Relaxed point defects in CaBi2O4 (C2/c)

Each is one defect in a periodic cell, named by the atoms that it adds and removes. Nearby atoms may have rearranged, and its site needn't be the most stable one. Unless it was free, the lattice is the bulk crystal's, which may come from another functional.

Ca in place of one O atom (Bi16Ca9O31, charge +2), loosely relaxed in r2SCAN:
56
Lattice="-8.4068 -5.8198 -0.0192 8.4068 -5.8198 0.0192 1.3007 -5.8198 10.1106" pbc="T T T"
Bi 1.541 -8.361 0.195
Bi -1.513 -3.016 0.167
O -2.764 -8.405 0.42
Ca -1.33 -10.522 0.726
Bi -1.549 -6.835 0.84
O -0.599 -1.249 0.851
O 0.185 -4.473 1.111
O 2.358 -6.131 1.213
O -6.177 -6.797 1.404
Ca -4.66 -9.012 1.613
O -0.063 -8.152 1.617
O 2.583 -9.288 1.823
O 5.092 -5.074 2.025
Bi -4.772 -5.277 2.152
Bi 4.326 -6.962 2.43
Bi 0.59 -12.746 2.778
O -0.276 -10.86 2.797
Bi 1.199 -5.437 2.925
O 2.262 -3.698 3.329
O -3.518 -8.205 3.478
Ca 1.051 -9.172 3.569
O 2.351 -11.441 3.84
Ca -2.192 -10.184 3.836
O 2.788 -6.66 3.817
O 4.715 -10.152 4.016
O 5.642 -7.007 4.46
Bi -1.962 -6.849 4.466
O -0.808 -8.537 4.778
Bi 6.385 -8.949 4.958
Bi -4.926 -8.646 5.042
O -3.609 -10.244 5.644
O 2.148 -8.998 5.562
Bi 3.43 -10.599 5.687
Ca 3.36 -7.136 5.946
O -3.382 -7.214 6.029
O -1.148 -5.805 6.304
Ca -2.171 -11.729 6.549
O 4.943 -9.075 6.475
O -0.993 -13.713 6.805
Ca 0.278 -8.619 6.847
O -0.114 -10.953 6.875
Bi 0.861 -12.723 7.056
O 1.538 -6.638 7.319
Bi 0.67 -4.774 7.379
O -3.963 -12.165 7.915
Bi -4.457 -10.061 7.901
Bi 5.999 -12.195 7.99
Ca 5.999 -8.738 8.526
O -1.253 -8.002 8.513
O 7.403 -10.679 8.796
O 1.326 -9.042 8.881
O 0.893 -12.878 9.169
O 1.985 -16.103 9.413
Ca 2.662 -7.095 9.377
Bi 2.714 -10.622 9.506
O 4.081 -9.082 9.677

Ca in place of one O atom (Bi16Ca9O31, charge +4), loosely relaxed in r2SCAN:
56
Lattice="-8.4068 -5.8198 -0.0192 8.4068 -5.8198 0.0192 1.3007 -5.8198 10.1106" pbc="T T T"
Bi -1.649 -2.928 0.077
O -2.796 -8.419 0.456
Ca -1.432 -10.429 0.595
Bi -1.407 -6.954 0.588
O -0.732 -1.154 0.809
O -6.146 -7.111 1.327
O 0.039 -8.52 1.388
O 2.454 -5.538 1.355
O 0.35 -3.78 1.375
Ca -4.65 -9.098 1.571
O 2.477 -9.669 1.748
O 5.251 -5.014 2.151
Bi 4.328 -6.854 2.295
Bi -4.837 -5.541 2.305
Bi 0.634 -1.845 2.461
Bi 1.158 -5.226 2.999
Ca 1.372 -8.419 3.289
O 2.064 -3.429 3.53
O -3.759 -8.305 3.662
O 2.731 -6.616 3.747
O 2.259 -11.774 3.975
O 4.649 -10.296 4.046
O 5.488 -6.968 4.202
Ca -2.687 -10.335 4.313
O -0.756 -8.735 4.409
Bi -2.019 -6.999 4.352
Ca 0.316 -10.762 4.684
Bi 6.328 -8.808 4.879
Bi -5.112 -8.396 5.296
O 1.852 -9.264 5.387
Bi 3.461 -10.557 5.767
O -4.274 -10.273 5.937
Ca 3.593 -6.841 5.942
O -3.259 -7.366 6.05
O -1.304 -10.878 6.249
O -0.977 -6.049 6.19
O 4.836 -8.938 6.36
O -0.86 -13.947 6.599
Ca 0.227 -8.221 6.757
O 1.671 -6.583 7.161
Bi 0.241 -12.329 7.307
Bi 0.786 -4.691 7.296
Bi 6.037 -12.028 7.847
Bi -2.82 -10.534 7.761
O -3.784 -12.338 7.97
Ca 5.975 -8.354 8.417
O -1.371 -7.924 8.483
O 7.488 -10.592 8.603
O -1.082 -11.793 8.846
O 1.188 -9.054 8.796
O 1.037 -13.467 9.004
Ca 2.7 -6.997 9.223
O 1.897 -16.344 9.298
O 4.111 -9.122 9.479
Bi 2.666 -10.503 9.634
Bi 2.824 -14.614 9.999

Ca in place of one O atom (Bi16Ca9O31, charge -2), loosely relaxed in r2SCAN:
56
Lattice="-8.4068 -5.8198 -0.0192 8.4068 -5.8198 0.0192 1.3007 -5.8198 10.1106" pbc="T T T"
Bi 1.572 -8.629 0.136
Bi -1.431 -6.841 0.18
Bi -1.612 -2.86 0.186
O -2.809 -8.378 0.49
Ca -1.414 -10.362 0.718
O -0.512 -1.131 0.754
O 0.045 -4.191 1.102
O 2.31 -5.521 1.237
O -0.048 -8.262 1.53
O -6.168 -6.9 1.525
Ca -4.734 -9.136 1.613
O 5.054 -5.197 1.865
Bi 3.948 -7.013 2.045
O 2.707 -9.515 2.122
Bi -4.67 -5.514 2.417
Bi 0.505 -12.796 2.74
O -0.302 -10.881 2.716
Bi 1.014 -5.299 2.905
O 2.153 -3.646 3.497
Ca 1.007 -9.253 3.575
O -3.588 -8.552 3.603
O 2.48 -6.766 3.605
Ca -2.28 -10.827 3.85
O 5.216 -7.278 3.801
O 2.255 -11.527 4.163
O 4.888 -10.311 4.239
Bi -1.988 -7.229 4.429
Bi 6.402 -8.688 4.821
O -0.97 -8.974 5.062
Bi -4.923 -8.893 5.207
O -1.161 -12.43 5.371
O -3.887 -10.671 5.548
O 2.171 -8.881 5.57
Bi 3.393 -10.542 5.792
Ca 3.539 -6.97 5.755
O -3.365 -7.32 6.027
O -0.912 -6.027 6.18
O 5.084 -8.704 6.428
Bi 0.708 -12.718 6.715
Ca 0.387 -8.111 6.822
Ca -2.065 -11.033 6.873
O 1.837 -6.449 7.245
Bi 0.874 -4.57 7.437
Bi 6.076 -11.936 7.782
O -0.887 -12.581 8.179
O -3.655 -12.13 8.22
Ca 5.881 -8.331 8.524
O -1.2 -7.646 8.527
O 7.438 -10.366 8.569
O 1.131 -8.976 8.784
O 1.527 -13.264 8.914
O 1.819 -16.155 9.432
Ca 2.755 -6.866 9.387
Bi -3 -10.479 9.528
Bi 2.581 -10.491 9.474
O 3.978 -8.962 9.603

Ca in place of one O atom (Bi16Ca9O31, charge -4), loosely relaxed in r2SCAN:
56
Lattice="-8.4068 -5.8198 -0.0192 8.4068 -5.8198 0.0192 1.3007 -5.8198 10.1106" pbc="T T T"
Bi -1.523 -2.953 0.261
Ca 1.468 -8.712 0.567
O -2.619 -8.624 0.566
Bi -1.505 -6.894 0.78
O -0.562 -1.238 0.84
Ca -1.402 -10.697 0.923
O 2.306 -6.178 1.249
O 0.105 -4.418 1.218
O -5.623 -6.882 1.315
Bi -4.294 -5.115 1.612
Ca -4.559 -9.105 1.661
O 0.044 -7.831 2.075
O 5.051 -5.293 2.167
O 2.135 -10.277 2.28
Bi 4.202 -7.157 2.471
Bi 1.213 -12.237 2.937
Bi 1.041 -5.616 2.899
O -0.398 -10.814 3.06
O 2.248 -3.895 3.244
O -3.491 -8.633 3.684
O 4.625 -9.928 3.811
Ca 0.917 -9.03 3.789
O 2.566 -7.024 3.831
Ca -2.273 -10.609 4.319
O 5.436 -7.136 4.352
Bi -2.137 -7.033 4.494
Bi 6.364 -8.962 4.952
Bi -5.158 -8.89 5.006
O -0.895 -8.581 4.985
Bi 3.304 -10.869 5.488
O -4.241 -10.647 5.806
O 2.032 -9.188 5.8
Ca 3.521 -7.212 6.013
O -3.464 -7.415 6.146
O -1.053 -5.961 6.221
O -1.496 -10.872 6.465
O 5.065 -9.172 6.524
O -0.77 -13.849 6.705
Ca 0.24 -8.195 6.94
Bi 0.071 -12.059 7.359
O 1.699 -6.532 7.361
Bi 0.993 -4.565 7.698
Bi 3.13 -13.375 7.841
Bi 6.087 -11.927 7.933
Bi -3.09 -10.588 7.853
O -3.902 -12.497 8.037
Ca 6.036 -8.376 8.527
O -1.351 -7.872 8.617
O 7.545 -10.572 8.815
O 1.216 -9.066 8.868
O -1.338 -11.886 9
O 1.202 -13.247 9.242
Ca 2.695 -7.043 9.486
O 1.894 -16.325 9.625
Bi 2.698 -10.67 9.597
O 4.162 -9.202 9.709

Ca in place of one O atom (Bi16Ca9O31, charge +3, atomic moments summing to 0.7 μB), loosely relaxed in r2SCAN:
56
Lattice="-8.4068 -5.8198 -0.0192 8.4068 -5.8198 0.0192 1.3007 -5.8198 10.1106" pbc="T T T"
Bi 1.541 -8.265 0.224
Bi -1.513 -3.01 0.179
O -2.76 -8.411 0.434
Ca -1.324 -10.516 0.724
Bi -1.566 -6.826 0.848
O -0.605 -1.231 0.829
O 0.207 -4.428 1.123
O 2.332 -6.147 1.21
O -6.189 -6.787 1.405
Ca -4.672 -9.006 1.605
O -0.061 -8.14 1.612
O 2.574 -9.284 1.803
O 5.082 -5.073 2.005
Bi -4.785 -5.273 2.16
Bi 4.316 -6.963 2.415
Bi 0.572 -12.745 2.769
O -0.305 -10.861 2.797
Bi 1.192 -5.418 2.936
O 2.26 -3.678 3.343
O -3.554 -8.245 3.518
Ca 1.031 -9.187 3.569
O 2.789 -6.638 3.808
O 2.345 -11.448 3.85
Ca -2.235 -10.24 3.853
O 4.708 -10.141 4.014
O 5.65 -6.997 4.444
Bi -1.971 -6.884 4.474
O -0.847 -8.587 4.78
Bi 6.382 -8.951 4.933
Bi -4.952 -8.649 5.044
O 2.146 -8.981 5.554
Bi 3.427 -10.578 5.691
O -3.766 -10.33 5.711
Ca 3.381 -7.13 5.925
O -3.368 -7.238 6.054
O -1.1 -5.852 6.3
Ca -2.152 -11.782 6.507
O 4.957 -9.051 6.468
O -0.963 -13.728 6.797
Ca 0.273 -8.609 6.843
O -0.134 -10.948 6.858
Bi 0.868 -12.698 7.072
O 1.593 -6.615 7.302
Bi 0.662 -4.786 7.325
O -3.877 -12.151 7.994
Bi 6.014 -12.194 7.977
Bi -4.349 -10.096 8.017
Ca 6.012 -8.728 8.524
O -1.323 -8.055 8.514
O 7.472 -10.673 8.757
O 1.31 -9.026 8.872
O 0.89 -12.857 9.19
O 2.093 -16.082 9.312
Ca 2.66 -7.1 9.383
Bi 2.703 -10.593 9.497
O 4.086 -9.07 9.663

Ca in place of one O atom (Bi16Ca9O31, charge +1, atomic moments summing to 0.6 μB), loosely relaxed in r2SCAN:
56
Lattice="-8.4068 -5.8198 -0.0192 8.4068 -5.8198 0.0192 1.3007 -5.8198 10.1106" pbc="T T T"
Bi 1.494 -8.321 0.165
Bi -1.537 -3.032 0.158
O -2.781 -8.431 0.468
Ca -1.34 -10.468 0.731
Bi -1.675 -6.722 0.784
O -0.606 -1.251 0.843
O 0.194 -4.445 1.114
O 2.368 -6.114 1.211
O -6.175 -6.789 1.399
Ca -4.671 -9.024 1.641
O -0.047 -8.092 1.566
O 2.625 -9.275 1.81
O 5.093 -5.086 2.045
Bi -4.757 -5.261 2.142
Bi 4.308 -6.975 2.428
Bi 0.587 -12.736 2.763
O -0.272 -10.844 2.78
Bi 1.16 -5.452 2.913
O 2.233 -3.714 3.352
Ca 1.053 -9.138 3.522
O -3.527 -8.249 3.513
O 2.349 -11.437 3.827
O 2.773 -6.661 3.814
Ca -2.182 -10.2 3.855
O 4.704 -10.144 4.029
Bi -1.985 -6.854 4.431
O 5.634 -7.02 4.504
O -0.805 -8.532 4.753
Bi 6.382 -8.962 4.992
Bi -4.922 -8.682 5.086
O 2.151 -8.973 5.532
Bi 3.398 -10.602 5.68
O -3.571 -10.265 5.677
Ca 3.383 -7.13 5.942
O -3.415 -7.203 6.038
O -1.132 -5.822 6.312
O 4.942 -9.111 6.507
Ca -2.125 -11.723 6.604
O -0.987 -13.728 6.827
O -0.038 -10.973 6.789
Ca 0.279 -8.615 6.824
Bi 0.903 -12.769 7.035
O 1.548 -6.646 7.311
Bi 0.675 -4.781 7.392
O -3.955 -12.203 7.924
Bi 6.002 -12.183 7.977
Bi -4.429 -10.085 7.953
O -1.266 -8.011 8.497
Ca 5.993 -8.689 8.564
O 7.402 -10.664 8.803
O 1.307 -9.046 8.869
O 1.004 -12.925 9.138
O 1.987 -16.137 9.399
Ca 2.644 -7.1 9.383
Bi 2.707 -10.615 9.503
O 4.069 -9.068 9.696

Ca in place of one O atom (Bi16Ca9O31, charge -1, atomic moments summing to 0.8 μB), loosely relaxed in r2SCAN:
56
Lattice="-8.4068 -5.8198 -0.0192 8.4068 -5.8198 0.0192 1.3007 -5.8198 10.1106" pbc="T T T"
Bi -1.511 -3.006 0.048
Bi 1.454 -8.495 0.141
O -2.717 -8.504 0.313
Bi -1.551 -6.783 0.473
Ca -1.416 -10.48 0.74
O -0.543 -1.256 0.795
O 0.037 -4.383 0.899
O 2.365 -5.617 1.118
O -6.161 -6.904 1.534
Ca 3.724 -3.365 1.546
O 0.014 -8.138 1.697
O 2.815 -9.607 1.926
O 5.077 -5.192 1.928
Bi 4.06 -7.037 2.059
Bi -4.615 -5.604 2.531
Bi 0.532 -12.841 2.743
O -0.256 -10.922 2.719
Bi 1.065 -5.401 2.796
O 2.137 -3.682 3.341
Ca 1.124 -9.304 3.518
O -3.654 -8.392 3.488
O 2.553 -6.776 3.561
O 5.271 -7.236 3.849
Ca -2.237 -10.813 3.907
O 2.324 -11.485 4.174
O 4.982 -10.26 4.249
Bi -1.949 -7.224 4.411
Bi 6.457 -8.58 4.943
O -0.953 -9.002 4.996
Bi -5.024 -8.771 5.053
O -3.944 -10.484 5.506
O 2.29 -8.844 5.496
O -1.382 -12.245 5.64
Bi 3.526 -10.468 5.817
Ca 3.622 -6.84 5.801
O -3.383 -7.389 5.969
O -0.952 -6.164 6.219
O 5.066 -8.707 6.487
Ca 0.503 -8.165 6.7
Ca -2.142 -10.461 6.941
Bi 0.437 -12.571 6.972
O 1.828 -6.426 7.222
Bi 0.735 -4.668 7.472
Bi 6.071 -12.366 7.829
O -3.787 -11.999 8.102
O -1.339 -8.36 8.135
Ca -2.543 -13.842 8.468
O -1.003 -11.954 8.509
O 1.302 -8.903 8.71
O 7.565 -11.055 8.768
O 1.333 -13.034 9.174
Bi 2.713 -10.518 9.342
O 1.771 -16.052 9.434
Ca 2.696 -6.922 9.365
O 4.046 -8.919 9.565
Bi -3.272 -10.558 9.674

Ca in place of one O atom (Bi16Ca9O31, charge -3, atomic moments summing to 0.7 μB), loosely relaxed in r2SCAN:
56
Lattice="-8.4068 -5.8198 -0.0192 8.4068 -5.8198 0.0192 1.3007 -5.8198 10.1106" pbc="T T T"
Bi -1.52 -2.95 0.234
O -2.607 -8.631 0.555
Ca 1.411 -8.639 0.558
Bi -1.533 -6.877 0.771
O -0.544 -1.242 0.782
Ca -1.383 -10.712 0.908
O 0.077 -4.463 1.19
O 2.314 -6.166 1.264
O -5.394 -6.817 1.513
Ca -4.532 -9.117 1.679
Bi -4.257 -5.002 1.678
O 0.01 -7.779 2.081
O 2.164 -10.187 2.222
O 5.069 -5.305 2.173
Bi 4.17 -7.138 2.451
Bi 1.026 -5.595 2.905
Bi 1.253 -12.205 2.972
O -0.369 -10.803 3.048
O 2.238 -3.871 3.231
O -3.488 -8.645 3.693
O 4.631 -10.204 3.8
Ca 0.91 -9.001 3.777
O 2.557 -7.009 3.832
Ca -2.264 -10.626 4.292
O 5.408 -7.215 4.341
Bi -2.125 -7.044 4.493
Bi 6.399 -8.986 5.013
Bi -5.158 -8.898 4.998
O -0.901 -8.6 5
Bi 3.251 -10.885 5.536
O -4.237 -10.656 5.803
O 2.029 -9.166 5.783
Ca 3.509 -7.223 6.009
O -3.492 -7.386 6.136
O -1.068 -5.953 6.203
O -1.519 -10.929 6.422
O 5.027 -9.23 6.519
O -0.802 -13.885 6.697
Ca 0.246 -8.194 6.935
Bi 0.053 -12.078 7.347
O 1.702 -6.539 7.387
Bi 1.005 -4.572 7.7
Bi 3.129 -13.363 7.831
Bi -3.094 -10.605 7.797
Bi 6.093 -11.935 7.931
O -3.905 -12.503 8.031
Ca 6.011 -8.385 8.544
O -1.363 -7.893 8.595
O 7.554 -10.586 8.81
O 1.203 -9.11 8.839
O -1.349 -11.891 8.971
O 1.18 -13.19 9.26
Ca 2.706 -7.027 9.489
O 1.914 -16.301 9.626
Bi 2.715 -10.638 9.603
O 4.108 -9.092 9.768

Ca in place of one Bi atom (Bi15Ca9O32, charge -1), loosely relaxed in r2SCAN:
56
Lattice="-8.4068 -5.8198 -0.0192 8.4068 -5.8198 0.0192 1.3007 -5.8198 10.1106" pbc="T T T"
Ca 1.457 -8.449 0.076
Bi -1.5 -3.067 0.093
O -2.77 -8.455 0.437
Bi -1.485 -6.864 0.722
O -0.576 -1.281 0.744
Ca -1.329 -10.41 0.802
O 0.282 -4.309 1.012
O 2.398 -6.025 1.087
O -6.199 -6.711 1.327
Ca -4.604 -9.157 1.613
O -0.085 -8.228 1.619
O 2.738 -9.365 1.697
O 5.133 -5.146 2.114
Bi -4.709 -5.302 2.16
Bi 4.316 -7.053 2.34
Bi 0.601 -12.792 2.687
Bi 1.183 -5.496 2.799
O -0.313 -10.946 2.867
O 2.226 -3.758 3.339
Ca 1.05 -9.158 3.404
O -3.627 -8.421 3.609
O 2.703 -6.803 3.679
O 2.377 -11.528 3.833
O 4.678 -10.126 4.042
Ca -2.211 -10.499 4.203
O 5.493 -7.109 4.3
Bi -2.093 -6.941 4.412
O -0.807 -8.518 4.642
Bi 6.409 -8.881 5.017
Bi -5.087 -8.663 5.092
O 2.088 -8.981 5.526
Bi 3.369 -10.577 5.681
O -4.191 -10.431 5.791
Ca 3.496 -6.999 5.881
O -3.413 -7.356 6.072
O -1.099 -5.957 6.219
O -1.414 -10.669 6.4
O 4.967 -9.162 6.516
O -0.88 -13.781 6.72
Ca 0.209 -8.272 6.702
O 1.61 -6.538 7.21
Bi 0.101 -12.016 7.291
Bi 0.85 -4.612 7.484
Bi -3.004 -10.487 7.779
O -3.875 -12.365 7.918
Bi 6.055 -12.045 7.913
Ca 5.943 -8.275 8.484
O -1.357 -7.968 8.505
O 1.166 -9.203 8.644
O 7.511 -10.646 8.726
O -1.275 -11.656 8.881
O 1.109 -12.957 9.13
O 1.921 -16.178 9.314
Ca 2.661 -6.914 9.288
Bi 2.792 -10.584 9.416
O 4.076 -8.995 9.664

Bi in place of one O atom (Bi17Ca8O31, charge +1), loosely relaxed in r2SCAN:
56
Lattice="-8.4068 -5.8198 -0.0192 8.4068 -5.8198 0.0192 1.3007 -5.8198 10.1106" pbc="T T T"
O -2.765 -8.531 0.398
O -0.654 -1.386 0.471
Ca -1.343 -10.444 0.735
Bi -1.521 -6.9 0.701
O 0.126 -4.69 0.867
O 2.665 -5.694 1.151
O 0.091 -8.418 1.444
O -6.072 -7.005 1.421
O 2.734 -9.406 1.509
Ca -4.597 -9.163 1.575
Bi -4.758 -5.345 2.156
Bi 0.602 -2.164 2.174
O 5.319 -5.021 2.258
Bi 4.525 -6.937 2.355
Bi 1.299 -5.501 2.757
Ca 1.325 -8.818 3.394
O 2.224 -3.704 3.397
O -3.724 -8.205 3.59
O 2.818 -6.837 3.619
O 2.266 -11.085 3.801
O 4.708 -10.143 3.99
Bi 0.183 -11.772 4.103
O 5.655 -6.951 4.305
Ca -2.447 -10.145 4.385
Bi -2.086 -6.762 4.384
O -0.774 -8.382 4.495
Bi 6.49 -8.763 5.075
Bi -5.153 -8.437 5.129
O 2.144 -8.821 5.539
Bi 3.425 -10.419 5.695
O -4.312 -10.236 5.865
Ca 3.504 -6.89 5.896
O -3.352 -7.299 6.048
O -1.113 -5.823 6.233
O -1.5 -10.582 6.493
O 4.914 -8.99 6.465
Ca 0.197 -8.298 6.624
O -0.984 -13.754 6.855
O 1.563 -6.532 7.211
Bi 0.042 -11.953 7.351
Bi 0.705 -4.653 7.383
O -3.91 -12.286 7.936
Bi 6.005 -12.072 7.909
Bi -3.08 -10.39 7.862
O -1.415 -8.044 8.349
O 1.072 -9.453 8.49
Ca 5.834 -8.23 8.517
O 7.517 -10.748 8.761
O 1.022 -13.117 9.142
O -1.309 -11.568 9.054
Ca 2.65 -6.914 9.241
O 1.906 -16.199 9.329
Bi 2.79 -10.693 9.359
O 3.91 -8.976 9.618
Bi 2.779 -14.377 9.963
Bi -0.346 -9.047 9.985

Bi in place of one O atom (Bi17Ca8O31, charge +3), loosely relaxed in r2SCAN:
56
Lattice="-8.4068 -5.8198 -0.0192 8.4068 -5.8198 0.0192 1.3007 -5.8198 10.1106" pbc="T T T"
O -2.777 -8.482 0.427
O -0.65 -1.317 0.586
Ca -1.378 -10.501 0.673
Bi -1.452 -6.98 0.724
O 0.368 -3.925 1.25
O -6.093 -7.059 1.277
O 2.518 -5.684 1.323
O -0.011 -8.612 1.408
Ca -4.596 -9.145 1.597
O 2.523 -9.656 1.732
Bi -4.739 -5.483 2.218
O 5.274 -5.058 2.199
Bi 0.616 -1.945 2.247
Bi 4.38 -6.914 2.402
Bi 1.23 -5.342 2.954
Ca 1.204 -8.606 3.324
O 2.15 -3.535 3.397
O -3.681 -8.264 3.641
O 2.712 -6.776 3.776
O 2.603 -11.989 3.995
O 4.594 -10.123 4.018
Ca -2.446 -10.2 4.32
O 5.56 -6.876 4.311
Bi -2.095 -6.77 4.365
Bi 0.53 -11.417 4.454
O -0.822 -8.407 4.489
Bi 6.402 -8.667 5.06
Bi -5.137 -8.381 5.172
O 1.621 -9.665 5.287
Bi 3.539 -10.561 5.785
O -4.176 -10.2 5.891
Ca 3.651 -6.696 5.927
O -3.468 -7.047 6.012
O -1.079 -5.945 6.25
O -1.305 -10.585 6.441
O 4.78 -8.849 6.41
Ca 0.138 -8.38 6.64
O -0.962 -13.735 6.809
O 1.624 -6.646 7.089
Bi 0.723 -4.757 7.287
Bi 0.153 -12.028 7.457
Bi -2.939 -10.377 7.827
Bi 6.024 -12.046 7.947
O -3.818 -12.247 7.984
O -1.401 -8.015 8.394
Ca 5.897 -8.248 8.494
O 1.131 -9.305 8.649
O 7.508 -10.674 8.689
O -1.183 -11.533 9.125
O 1.109 -13.246 9.181
Ca 2.673 -6.995 9.164
O 1.878 -16.328 9.253
O 4.07 -9.064 9.543
Bi 2.748 -10.597 9.568
Bi 2.77 -14.586 10.005
Bi -0.372 -8.952 10.057

Bi in place of one O atom (Bi17Ca8O31, charge +5), loosely relaxed in r2SCAN:
56
Lattice="-8.4068 -5.8198 -0.0192 8.4068 -5.8198 0.0192 1.3007 -5.8198 10.1106" pbc="T T T"
Bi -1.644 -3.011 0.076
O -2.8 -8.438 0.438
Ca -1.427 -10.449 0.603
Bi -1.4 -6.998 0.613
O -0.735 -1.211 0.777
O -6.164 -7.079 1.338
O 2.438 -5.62 1.343
O 0.048 -8.579 1.362
O 0.377 -3.805 1.358
Ca -4.662 -9.085 1.554
O 2.509 -9.682 1.807
O 5.215 -4.994 2.109
Bi 4.329 -6.838 2.304
Bi -4.829 -5.588 2.305
Bi 0.595 -1.877 2.434
Bi 1.178 -5.239 3
Ca 1.363 -8.354 3.226
O 2.114 -3.456 3.484
O -3.782 -8.225 3.684
O 2.758 -6.613 3.774
O 2.417 -11.851 4.096
O 4.878 -10.59 4.171
Ca -2.766 -10.248 4.233
O 5.519 -6.883 4.214
O -0.768 -8.813 4.263
Bi -2.138 -6.81 4.385
Bi 0.178 -10.747 4.595
Bi 6.36 -8.71 4.905
O 1.697 -9.447 5.299
Bi -5.192 -8.368 5.273
Bi 3.509 -10.652 5.816
Ca 3.643 -6.745 5.939
O -4.198 -10.191 5.992
O -3.479 -7.078 6.036
O -1.021 -6.15 6.242
O -1.118 -10.635 6.334
O 4.768 -8.88 6.274
O -0.893 -13.849 6.614
Ca 0.198 -8.261 6.785
O 1.683 -6.626 7.134
Bi 0.792 -4.744 7.299
Bi 0.307 -12.32 7.378
Bi -2.81 -10.487 7.81
Bi 6.038 -12.053 7.948
O -3.755 -12.299 7.984
Ca 5.969 -8.34 8.412
O -1.407 -7.997 8.496
O 7.489 -10.599 8.601
O 1.183 -9.098 8.779
O -1.036 -11.758 8.881
O 1.071 -13.496 9.026
Ca 2.703 -7.028 9.209
O 1.89 -16.386 9.272
O 4.11 -9.111 9.488
Bi 2.682 -10.534 9.624
Bi 2.838 -14.675 9.996

Bi in place of one O atom (Bi17Ca8O31, charge -1), loosely relaxed in r2SCAN:
56
Lattice="-8.4068 -5.8198 -0.0192 8.4068 -5.8198 0.0192 1.3007 -5.8198 10.1106" pbc="T T T"
Bi -1.453 -2.968 0.023
O -2.811 -8.381 0.512
Bi -1.547 -6.774 0.573
O -0.588 -1.147 0.726
Ca -1.304 -10.369 0.76
Bi 3.729 -9.547 0.85
O 0.215 -4.279 1.061
O 0.213 -8.108 1.28
O 2.557 -5.518 1.347
O -6.287 -6.994 1.467
Ca -4.649 -9.177 1.675
O 5.316 -4.963 2.152
Bi 4.261 -6.783 2.442
Bi -4.624 -5.984 2.522
Bi 0.458 -12.787 2.764
O -0.156 -10.802 2.813
Bi 1.115 -5.309 2.92
Ca 1.151 -8.976 3.326
O 2.145 -3.593 3.521
O -3.612 -8.444 3.739
O 2.481 -6.812 3.741
O 2.301 -11.896 4.119
O 4.672 -10.46 4.245
Ca -2.118 -10.384 4.2
O 5.442 -7.107 4.379
Bi -2.072 -6.879 4.434
O -0.694 -8.418 4.526
Bi 6.314 -8.927 4.999
Bi -5.075 -8.659 5.23
O 2.126 -9.037 5.435
O -4.178 -10.495 5.725
Bi 3.32 -10.648 5.854
Ca 3.487 -6.997 5.895
O -3.306 -7.333 6.131
O -1.096 -5.837 6.235
O -1.26 -10.58 6.331
O -0.942 -13.785 6.609
O 4.916 -9.174 6.557
Ca 0.267 -8.362 6.645
Bi 0.105 -12.051 7.133
O 1.584 -6.546 7.226
Bi 0.686 -4.673 7.3
Bi -2.958 -10.483 7.724
O -3.851 -12.364 7.916
Bi 6.037 -12.067 7.941
O -1.239 -7.928 8.379
Ca 5.977 -8.285 8.476
O 1.34 -9.133 8.618
O 7.476 -10.585 8.709
O -1.22 -11.629 8.782
O 0.764 -13.248 8.938
O 1.835 -16.128 9.222
Ca 2.719 -6.915 9.313
Bi 2.817 -10.536 9.531
Bi 2.685 -14.224 9.613
O 4.115 -8.966 9.65

Bi in place of one O atom (Bi17Ca8O31, charge -3), loosely relaxed in r2SCAN:
56
Lattice="-8.4068 -5.8198 -0.0192 8.4068 -5.8198 0.0192 1.3007 -5.8198 10.1106" pbc="T T T"
Bi -1.454 -3.034 0.005
O -2.969 -8.291 0.515
Bi -1.58 -6.771 0.674
O -0.487 -1.238 0.697
Ca -1.286 -10.132 0.8
Bi 3.651 -9.512 0.756
O 0.221 -4.324 1.047
O 2.587 -5.462 1.409
O -6.205 -7.012 1.492
Ca -4.696 -9.148 1.697
O -0.295 -8.031 1.763
O 5.322 -4.971 2.121
Bi 4.239 -6.778 2.429
Bi -4.564 -5.887 2.48
Bi 0.503 -12.791 2.749
O -0.142 -10.821 2.785
Bi 1.094 -5.301 2.947
Ca 1.082 -8.933 3.317
O 2.1 -3.576 3.561
O -3.547 -8.438 3.705
O 2.462 -6.799 3.762
O 2.331 -11.821 4.082
Ca -2.102 -10.402 4.182
O 4.699 -10.416 4.219
O 5.459 -7.11 4.371
Bi -2.013 -6.916 4.381
O -0.698 -8.463 4.681
Bi 6.36 -8.931 4.996
Bi -5.03 -8.624 5.27
O 2.159 -9.006 5.423
O -4.111 -10.492 5.65
Bi 3.334 -10.641 5.821
Ca 3.493 -6.999 5.898
O -3.277 -7.272 6.08
O -1.151 -10.686 6.246
O -1.09 -5.741 6.202
O 4.938 -9.152 6.54
O -0.873 -13.869 6.6
Ca 0.312 -8.44 6.688
Bi 0.156 -12.111 7.189
O 1.601 -6.6 7.322
Bi 0.758 -4.666 7.397
Bi -2.889 -10.486 7.672
O -3.895 -12.32 7.896
Bi 6.083 -12.031 7.902
O -1.209 -7.911 8.355
Ca -2.439 -14.044 8.451
O 1.134 -9.593 8.52
O -1.297 -11.764 8.684
O 7.485 -10.571 8.755
O 0.675 -13.39 9.028
Bi 2.795 -14.131 9.112
O 1.813 -16.095 9.346
Ca 2.78 -6.746 9.393
Bi 2.84 -10.635 9.541
O 4.013 -8.95 9.608
